Relaxed structures: Fm-3m Al(100) on Fm-3m RbF(100)

10 cells of Al(100) on 5 of RbF(100), with [021] along [01-3]; the film is strained by −0.7% and −0.7% in the plane and +0.9% along its normal. The learned potential PET-MAD placed the film on the substrate, for up to three pairs of terminations. DFT then relaxed up to 6 Å on each side of the interface, with the rest of the substrate held and the rest of the film rigid, and the same atoms of each slab alone.

The interface (Al60F35Rb35), relaxed in r2SCAN+rVV10:
130
Lattice="3.9514 7.9028 0 -7.9028 3.9514 0 0 0 44.8" pbc="T T F"
Rb 0 0.001 7.112
Rb -3.951 3.952 7.112
Rb 0 3.952 7.112
Rb -3.951 7.904 7.112
Rb 0 7.904 7.112
F -1.976 1.975 7.165
F -5.927 5.926 7.165
F -1.976 5.927 7.165
F 1.975 5.926 7.165
F -1.976 9.878 7.165
F 0.001 0.005 9.886
Rb -1.966 1.984 9.917
F -3.951 3.956 9.886
F 0.001 3.956 9.886
Rb -5.917 5.936 9.917
Rb -1.966 5.936 9.917
Rb 1.985 5.936 9.917
F -3.951 7.907 9.886
F 0.001 7.907 9.886
Rb -1.966 9.887 9.917
Rb 0 0 12.712
F -1.976 1.976 12.712
Rb -3.951 3.951 12.712
Rb 0 3.951 12.712
F -5.927 5.927 12.712
F -1.976 5.927 12.712
F 1.976 5.927 12.712
Rb -3.951 7.903 12.712
Rb 0 7.903 12.712
F -1.976 9.879 12.712
F 0 0 15.506
Rb -1.976 1.976 15.506
F -3.951 3.951 15.506
F 0 3.951 15.506
Rb -5.927 5.927 15.506
Rb -1.976 5.927 15.506
Rb 1.976 5.927 15.506
F -3.951 7.903 15.506
F 0 7.903 15.506
Rb -1.976 9.879 15.506
Rb 0 0 18.3
F -1.976 1.976 18.3
Rb -3.951 3.951 18.3
Rb 0 3.951 18.3
F -5.927 5.927 18.3
F -1.976 5.927 18.3
F 1.976 5.927 18.3
Rb -3.951 7.903 18.3
Rb 0 7.903 18.3
F -1.976 9.879 18.3
Rb -1.956 1.961 21.073
F 0.002 3.946 21.103
Rb -5.917 5.937 21.073
Rb -1.983 5.904 21.073
Rb 1.961 5.93 21.073
F -3.918 7.935 21.149
Rb -1.974 9.872 21.057
F -3.982 3.905 21.151
F -0.037 7.929 21.151
F -3.91 11.816 21.15
F -2.033 1.979 23.751
F -5.933 5.857 23.751
F 2.043 5.91 23.751
F -1.962 5.98 23.751
Rb 0.005 3.946 23.933
Rb -0.08 0.091 23.991
Rb -3.85 4.027 23.992
Rb -4.046 7.809 23.989
Rb 0.089 7.796 23.989
F -1.98 9.853 25.091
Al -1.986 9.844 26.864
Al -0.431 1.154 27.615
Al -2.771 4.324 27.615
Al -5.561 4.669 27.578
Al 0.399 6.663 27.612
Al -2.373 7.106 27.573
Al -5.164 7.446 27.612
Al 0.743 9.454 27.578
Al -4.723 10.217 27.573
Al -0.017 3.908 27.651
Al -4.389 3.107 29.542
Al -0.818 8.281 29.542
Al -3.547 8.662 29.542
Al -3.166 11.39 29.542
Al -1.61 2.728 29.57
Al 1.577 5.09 29.569
Al -1.197 5.503 29.569
Al -3.967 5.886 29.56
Al -6.738 6.267 29.569
Al 1.959 7.859 29.56
Al -0.402 1.131 31.578
Al -0.017 3.909 31.576
Al -2.794 4.294 31.578
Al -5.547 4.696 31.586
Al 0.369 6.686 31.578
Al -2.389 7.074 31.587
Al -5.142 7.475 31.578
Al 0.77 9.439 31.587
Al -1.992 9.836 31.568
Al -4.754 10.232 31.587
Al -1.597 2.724 33.549
Al -4.363 3.119 33.549
Al 1.565 5.094 33.549
Al -1.202 5.49 33.549
Al -3.967 5.885 33.549
Al -6.734 6.28 33.549
Al 1.96 7.86 33.549
Al -0.806 8.256 33.549
Al -3.572 8.651 33.549
Al -3.177 11.417 33.549
Al -0.413 1.142 35.574
Al -0.018 3.908 35.574
Al -2.784 4.303 35.574
Al -5.55 4.698 35.574
Al 0.377 6.674 35.574
Al -2.389 7.069 35.574
Al -5.155 7.464 35.574
Al 0.772 9.44 35.574
Al -1.994 9.835 35.574
Al -4.76 10.23 35.574
Al -1.598 2.721 37.614
Al -4.364 3.116 37.614
Al 1.563 5.092 37.614
Al -1.203 5.487 37.614
Al -3.969 5.882 37.614
Al -6.735 6.277 37.614
Al 1.958 7.858 37.614
Al -0.808 8.253 37.614
Al -3.574 8.648 37.614
Al -3.179 11.414 37.614

The strained slab of Fm-3m Al(100) alone (Al60), relaxed in r2SCAN+rVV10:
60
Lattice="3.9514 7.9028 0 -7.9028 3.9514 0 0 0 24" pbc="T T F"
Al -0.412 1.143 7.051
Al -0.017 3.909 7.051
Al -2.783 4.304 7.051
Al -5.549 4.699 7.051
Al 0.378 6.675 7.051
Al -2.388 7.07 7.051
Al -5.154 7.465 7.051
Al 0.773 9.441 7.051
Al -1.993 9.836 7.051
Al -4.759 10.231 7.051
Al -1.597 2.723 9.027
Al -4.363 3.119 9.027
Al 1.564 5.094 9.027
Al -1.202 5.489 9.027
Al -3.968 5.885 9.027
Al -6.734 6.28 9.027
Al 1.959 7.86 9.027
Al -0.807 8.255 9.027
Al -3.573 8.65 9.027
Al -3.178 11.416 9.027
Al -0.412 1.143 11.05
Al -0.017 3.909 11.05
Al -2.783 4.304 11.05
Al -5.549 4.699 11.05
Al 0.379 6.675 11.05
Al -2.387 7.07 11.05
Al -5.153 7.465 11.05
Al 0.774 9.441 11.05
Al -1.992 9.836 11.05
Al -4.758 10.231 11.05
Al -1.597 2.724 13.014
Al -4.363 3.119 13.014
Al 1.564 5.094 13.014
Al -1.202 5.49 13.014
Al -3.968 5.885 13.014
Al -6.734 6.28 13.014
Al 1.959 7.86 13.014
Al -0.807 8.256 13.014
Al -3.573 8.651 13.014
Al -3.177 11.417 13.014
Al -0.413 1.142 15.039
Al -0.018 3.908 15.039
Al -2.784 4.303 15.039
Al -5.55 4.698 15.039
Al 0.377 6.674 15.039
Al -2.389 7.069 15.039
Al -5.155 7.464 15.039
Al 0.772 9.44 15.039
Al -1.994 9.835 15.039
Al -4.76 10.23 15.039
Al -1.599 2.721 17.079
Al -4.365 3.116 17.079
Al 1.563 5.092 17.079
Al -1.203 5.487 17.079
Al -3.969 5.882 17.079
Al -6.735 6.277 17.079
Al 1.958 7.858 17.079
Al -0.808 8.253 17.079
Al -3.574 8.648 17.079
Al -3.179 11.414 17.079
